Relaxed structures from a DFT study of Nb on Hf's site next to Si on Hf's site in HfO2 (P21/c)

They can include metastable forms, forms that only their symmetry keeps from distorting, and reference structures, such as a clean host or a free molecule. Many lattices were held, and may come from another functional. Learned potentials proposed many of the starting structures, and made any amorphous part.

A supercell with the defect (30 Hf, 1 Nb, 64 O and 1 Si atoms, charge +1), relaxed in r2SCAN:
96
Lattice="1.7293 0 -10.4475 9.3624 0 5.2101 -5.1136 -10.3633 0.0068" pbc="T T T"
O 2.12 -0.767 -9.971
O -1.375 -8.857 -9.721
Hf 0.463 -2.295 -9.264
Si -1.956 -10.223 -8.981
O 4.423 -0.861 -8.688
O -0.811 -6.105 -8.639
O 0.998 -9.038 -7.959
O 1.045 -3.903 -7.947
O 1.532 -6.53 -7.747
O 1.401 -1.438 -7.575
O -1.922 -9.628 -7.372
O 3.389 -4.26 -7.058
Hf -0.043 -5.417 -6.757
Hf 5.075 -5.374 -6.745
Hf 5.114 -0.236 -6.731
Hf 2.178 -7.957 -6.32
Hf 2.159 -2.827 -6.274
Hf 7.384 -2.783 -6.278
O -1.221 -6.972 -6.087
O 3.83 -6.801 -5.984
O 3.883 -1.677 -6.018
O 5.518 -8.808 -5.504
O 0.632 -9.117 -5.356
O 5.793 -3.893 -5.354
O 0.61 -3.953 -5.318
O 1.063 -6.458 -5.116
O 6.173 -6.416 -5.087
O 6.232 -1.246 -5.117
O 1.084 -1.287 -5.009
O -2.124 -8.781 -4.587
O 2.952 -8.591 -4.413
O 2.964 -3.509 -4.415
O 8.104 -3.42 -4.389
Hf -0.498 -7.583 -4.168
Nb 4.659 -7.573 -4.136
Hf -0.486 -2.355 -4.07
Hf 4.657 -2.373 -4.141
Hf -3.352 -10.157 -3.701
Hf 1.751 -10.132 -3.688
Hf 1.739 -4.988 -3.723
Hf 6.886 -4.933 -3.717
O -1.664 -6.11 -3.388
O 3.498 -6.118 -3.44
O 3.457 -0.913 -3.391
O 8.552 -0.853 -3.407
O 0.163 -9.021 -2.748
O 5.046 -8.865 -2.738
O 0.209 -3.867 -2.723
O 5.308 -3.85 -2.737
O 5.807 -6.503 -2.554
O 0.674 -6.511 -2.499
O 5.79 -1.328 -2.51
O 0.647 -1.321 -2.356
O -2.583 -9.433 -1.865
O 2.444 -9.504 -1.793
O 2.534 -4.326 -1.841
O 7.615 -4.319 -1.808
Hf -0.886 -5.396 -1.508
Hf 4.257 -5.42 -1.543
Hf 4.222 -0.207 -1.541
Hf 9.315 -0.219 -1.528
Hf 6.399 -8.04 -1.192
Hf 1.317 -7.983 -1.098
Hf 1.408 -2.849 -1.114
Hf 6.455 -2.798 -1.091
O -2.124 -6.888 -0.755
O 3.031 -6.88 -0.809
O 3.072 -1.714 -0.798
O 8.138 -1.703 -0.763
O -0.254 -9.093 -0.117
O 4.873 -9.115 -0.137
O 4.876 -3.941 -0.123
O -0.192 -3.829 -0.104
O 5.38 -6.463 0.07
O 0.202 -6.41 0.118
O 5.378 -1.258 0.118
O 2.058 -8.626 0.806
O 7.177 -3.471 0.811
O 2.108 -3.45 0.795
Hf -1.334 -7.56 1.079
Hf 3.781 -7.545 1.063
Hf 3.859 -2.424 1.071
Hf 0.889 -10.132 1.524
Hf 6.011 -4.981 1.52
Hf 0.896 -4.94 1.528
O 2.607 -6.051 1.816
O 7.717 -0.847 1.854
O 4.453 -9.029 2.455
O 4.479 -3.848 2.5
O 4.913 -6.507 2.715
O 4.923 -1.329 2.756
O 1.593 -9.473 3.415
O 6.788 -4.289 3.412
Hf 8.467 -0.104 3.744
Hf 5.529 -7.99 4.094
O 7.427 -1.673 4.49

A supercell with the defect (30 Hf, 1 Nb, 64 O and 1 Si atoms, charge +1), relaxed in HSE06:
96
Lattice="1.7293 0 -10.4475 9.3624 0 5.2101 -5.1136 -10.3633 0.0068" pbc="T T T"
O 2.11 -0.757 -9.947
Hf 0.456 -2.291 -9.259
Si -1.953 -10.223 -8.981
O 4.415 -0.871 -8.678
O -0.818 -6.115 -8.626
O 1.005 -9.042 -7.969
O 1.058 -3.908 -7.957
O 1.521 -6.531 -7.74
O 1.376 -1.448 -7.558
O -1.921 -9.621 -7.381
O 3.399 -4.247 -7.076
Hf -0.046 -5.418 -6.76
Hf 5.069 -5.377 -6.744
Hf 5.112 -0.239 -6.731
Hf 2.184 -7.956 -6.318
Hf 2.164 -2.83 -6.274
Hf 7.389 -2.784 -6.277
O -1.233 -6.958 -6.073
O 3.822 -6.79 -5.968
O 3.877 -1.667 -6.005
O 5.521 -8.797 -5.517
O 0.642 -9.116 -5.365
O 5.807 -3.894 -5.362
O 0.626 -3.956 -5.328
O 1.051 -6.462 -5.111
O 6.156 -6.418 -5.075
O 6.221 -1.246 -5.111
O 1.073 -1.289 -4.995
O -2.119 -8.79 -4.601
O 2.966 -8.603 -4.43
O 2.976 -3.525 -4.432
O 8.114 -3.431 -4.406
Hf -0.505 -7.583 -4.17
Nb 4.658 -7.573 -4.138
Hf 4.653 -2.372 -4.141
Hf -3.346 -10.154 -3.705
Hf 1.754 -10.129 -3.689
Hf 1.745 -4.991 -3.728
Hf 6.891 -4.932 -3.717
O -1.673 -6.122 -3.372
O 3.495 -6.139 -3.43
O 3.448 -0.925 -3.379
O 8.538 -0.868 -3.387
O 0.171 -9.022 -2.758
O 5.048 -8.85 -2.752
O 0.223 -3.871 -2.734
O 5.32 -3.849 -2.745
O 0.665 -6.508 -2.492
O 5.799 -6.497 -2.549
O 5.779 -1.324 -2.502
O 0.634 -1.324 -2.343
O -2.577 -9.422 -1.881
O 2.548 -4.317 -1.865
O 2.448 -9.489 -1.809
O 7.628 -4.301 -1.825
Hf -0.891 -5.398 -1.509
Hf 4.255 -5.422 -1.545
Hf 4.216 -0.208 -1.542
Hf 9.304 -0.222 -1.524
Hf 6.399 -8.037 -1.195
Hf 1.32 -7.983 -1.1
Hf 1.418 -2.858 -1.123
Hf 6.46 -2.798 -1.091
O 3.021 -6.865 -0.793
O 3.065 -1.706 -0.788
O -2.133 -6.878 -0.742
O 8.126 -1.685 -0.741
O -0.245 -9.09 -0.126
O 4.883 -9.114 -0.149
O 4.888 -3.939 -0.132
O -0.179 -3.824 -0.113
O 5.367 -6.464 0.077
O 0.189 -6.408 0.123
O 5.367 -1.259 0.126
O -3.097 -8.867 0.714
O 2.066 -8.642 0.788
O 2.123 -3.471 0.772
O 7.188 -3.486 0.794
Hf -1.336 -7.558 1.078
Hf 3.774 -7.544 1.063
Hf 3.855 -2.425 1.067
Hf 8.871 -2.353 1.145
Hf 0.89 -10.132 1.523
Hf 6.015 -4.98 1.52
Hf 0.901 -4.938 1.525
O 2.595 -6.068 1.833
O 7.705 -0.861 1.872
O 4.463 -9.032 2.446
O 4.49 -3.851 2.489
O 4.902 -6.506 2.723
O 4.913 -1.33 2.765
O 1.6 -9.457 3.396
O 6.8 -4.273 3.396
Hf 8.461 -0.101 3.743
Hf 5.531 -7.991 4.091
O 7.418 -1.652 4.511

A supercell with the defect (30 Hf, 1 Nb, 64 O and 1 Si atoms, charge +1), relaxed in PBEsol:
96
Lattice="1.7293 0 -10.4475 9.3624 0 5.2101 -5.1136 -10.3633 0.0068" pbc="T T T"
O 2.102 -0.773 -9.991
O -1.381 -8.85 -9.715
Hf 0.466 -2.29 -9.27
Si -1.981 -10.223 -8.969
O 4.412 -0.866 -8.682
O -0.811 -6.101 -8.637
O 1.001 -9.038 -7.955
O 1.046 -3.895 -7.943
O 1.531 -6.53 -7.747
O 1.422 -1.426 -7.59
O -1.912 -9.623 -7.349
O 3.389 -4.264 -7.058
Hf -0.04 -5.42 -6.755
Hf 5.077 -5.38 -6.744
Hf 5.117 -0.238 -6.729
Hf 2.178 -7.962 -6.317
Hf 2.16 -2.829 -6.278
Hf 7.38 -2.788 -6.281
O -1.222 -6.968 -6.082
O 3.832 -6.805 -5.98
O 3.886 -1.682 -6.017
O 5.516 -8.809 -5.504
O 5.794 -3.895 -5.352
O 0.634 -9.116 -5.349
O 0.612 -3.951 -5.317
O 1.065 -6.456 -5.117
O 6.172 -6.416 -5.087
O 6.235 -1.244 -5.119
O 1.086 -1.281 -5.021
O -2.125 -8.77 -4.578
O 2.959 -8.591 -4.411
O 2.965 -3.505 -4.415
O 8.105 -3.418 -4.391
Hf -0.493 -7.576 -4.163
Nb 4.665 -7.568 -4.136
Hf 4.661 -2.367 -4.141
Hf -0.482 -2.349 -4.071
Hf -3.353 -10.151 -3.702
Hf 1.753 -10.126 -3.687
Hf 1.739 -4.982 -3.724
Hf 6.886 -4.926 -3.717
O -1.665 -6.106 -3.386
O 3.499 -6.119 -3.442
O 3.458 -0.908 -3.393
O 8.554 -0.856 -3.405
O 0.166 -9.02 -2.743
O 5.062 -8.873 -2.743
O 0.21 -3.867 -2.722
O 5.309 -3.848 -2.734
O 5.805 -6.505 -2.557
O 0.674 -6.512 -2.5
O 5.791 -1.327 -2.511
O 0.648 -1.325 -2.368
O -2.585 -9.439 -1.86
O 2.453 -9.503 -1.794
O 2.537 -4.327 -1.844
O 7.616 -4.319 -1.808
Hf -0.885 -5.403 -1.507
Hf 4.26 -5.424 -1.543
Hf 4.224 -0.212 -1.539
Hf 9.325 -0.223 -1.528
Hf 6.398 -8.038 -1.187
Hf 1.315 -7.989 -1.097
Hf 1.406 -2.856 -1.116
Hf 6.454 -2.801 -1.092
O -2.126 -6.891 -0.754
O 3.03 -6.879 -0.808
O 3.069 -1.716 -0.798
O 8.14 -1.704 -0.765
O -0.254 -9.095 -0.113
O 4.875 -9.112 -0.136
O 4.877 -3.941 -0.121
O -0.193 -3.836 -0.104
O 5.38 -6.459 0.068
O 0.2 -6.413 0.118
O 5.376 -1.255 0.115
O 2.06 -8.625 0.806
O 2.108 -3.452 0.792
O 7.179 -3.466 0.811
Hf -1.335 -7.558 1.082
Hf 3.783 -7.539 1.064
Hf 3.858 -2.418 1.071
Hf 0.887 -10.128 1.523
Hf 6.009 -4.974 1.52
Hf 0.892 -4.937 1.527
O 2.604 -6.05 1.817
O 7.717 -0.844 1.852
O 4.453 -9.028 2.456
O 4.479 -3.845 2.504
O 4.911 -6.508 2.713
O 4.919 -1.33 2.751
O 1.596 -9.476 3.416
O 6.788 -4.292 3.412
Hf 8.471 -0.11 3.744
Hf 5.526 -7.996 4.095
O 7.423 -1.678 4.485

A supercell with the defect (30 Hf, 1 Nb, 64 O and 1 Si atoms, charge +1), relaxed in RPBE:
96
Lattice="1.7293 0 -10.4475 9.3624 0 5.2101 -5.1136 -10.3633 0.0068" pbc="T T T"
O -1.406 -8.837 -9.684
Hf 0.475 -2.295 -9.275
Si -1.992 -10.229 -8.962
O -0.796 -6.08 -8.661
O 4.42 -0.848 -8.701
O 0.988 -9.032 -7.945
O 1.029 -3.887 -7.933
O 1.546 -6.529 -7.752
O 1.465 -1.406 -7.616
O -1.92 -9.641 -7.334
O 3.372 -4.285 -7.029
Hf -0.039 -5.415 -6.752
Hf 5.082 -5.374 -6.744
Hf 5.114 -0.232 -6.729
Hf 2.177 -7.958 -6.316
Hf 2.157 -2.819 -6.279
Hf 7.381 -2.782 -6.279
O -1.196 -7 -6.113
O 3.847 -6.825 -6.008
O 3.899 -1.698 -6.037
O 5.505 -8.823 -5.483
O 0.623 -9.119 -5.339
O 0.594 -3.949 -5.307
O 5.779 -3.895 -5.344
O 1.08 -6.451 -5.12
O 6.19 -6.418 -5.095
O 6.251 -1.243 -5.123
O 1.102 -1.278 -5.035
O -2.134 -8.757 -4.559
O 2.942 -8.564 -4.379
O 2.947 -3.482 -4.389
O 8.09 -3.396 -4.362
Hf -0.488 -7.58 -4.162
Nb 4.665 -7.574 -4.133
Hf -0.477 -2.355 -4.076
Hf 4.662 -2.371 -4.141
Hf -3.356 -10.155 -3.697
Hf 1.753 -10.133 -3.683
Hf 1.738 -4.982 -3.717
Hf 6.884 -4.93 -3.716
O 3.516 -6.09 -3.466
O -1.648 -6.085 -3.412
O 3.474 -0.888 -3.414
O 8.579 -0.829 -3.438
O 0.156 -9.017 -2.732
O 5.065 -8.885 -2.745
O 0.192 -3.861 -2.71
O 5.294 -3.846 -2.726
O 5.816 -6.513 -2.564
O 0.688 -6.515 -2.503
O 5.808 -1.331 -2.517
O 0.667 -1.321 -2.379
O -2.596 -9.454 -1.837
O 2.44 -9.532 -1.761
O 7.591 -4.353 -1.774
O 2.515 -4.344 -1.807
Hf -0.883 -5.4 -1.504
Hf 4.261 -5.418 -1.542
Hf 4.227 -0.209 -1.537
Hf 9.337 -0.219 -1.537
Hf 6.404 -8.037 -1.187
Hf 1.315 -7.986 -1.091
Hf 1.395 -2.841 -1.104
Hf 6.453 -2.797 -1.089
O -2.112 -6.911 -0.774
O 3.048 -6.904 -0.833
O 3.088 -1.739 -0.822
O 8.167 -1.736 -0.802
O -0.268 -9.099 -0.104
O 4.862 -9.113 -0.13
O 4.86 -3.946 -0.111
O -0.21 -3.844 -0.094
O 5.401 -6.459 0.062
O 0.215 -6.415 0.115
O 5.391 -1.254 0.111
O 0.398 -0.783 0.428
O 2.04 -8.594 0.842
O 2.077 -3.411 0.831
O 7.16 -3.439 0.842
Hf -1.339 -7.565 1.084
Hf 3.788 -7.542 1.063
Hf 3.856 -2.421 1.075
Hf 0.887 -10.133 1.527
Hf 6.007 -4.979 1.522
Hf 0.89 -4.942 1.531
O 2.629 -6.016 1.784
O 7.738 -0.819 1.821
O 4.438 -9.025 2.466
O 4.465 -3.841 2.514
O 4.926 -6.512 2.707
O 4.931 -1.33 2.745
O 6.767 -4.319 3.443
O 1.574 -9.51 3.452
Hf 8.473 -0.11 3.745
Hf 5.523 -7.994 4.104
O 7.446 -1.71 4.453
